Relaxed surfaces of SnNi5Te2 (I4/mmm)

Miller indices refer to the conventional cell with roughly a = 3.8 Å, c = 19.7 Å. A slab's termination, or an adsorbate's site, needn't be the most stable one. Unless it was free, the lattice is the bulk crystal's, which may come from another functional.

A (001) slab (10 Ni, 2 Sn and 4 Te atoms), relaxed in r2SCAN+rVV10:
16
Lattice="3.7248 0 0 0 3.7248 0 0 0 30.8472" pbc="T T F"
Te 0 0 7.13
Ni 1.862 0 8.77
Ni 0 1.862 8.77
Ni 0 0 10.569
Sn 1.862 1.862 10.574
Ni 1.862 0 12.37
Ni 0 1.862 12.37
Te 0 0 14.007
Te 1.862 1.862 16.84
Ni 1.862 0 18.477
Ni 0 1.862 18.477
Sn 0 0 20.273
Ni 1.862 1.862 20.278
Ni 1.862 0 22.077
Ni 0 1.862 22.077
Te 1.862 1.862 23.717
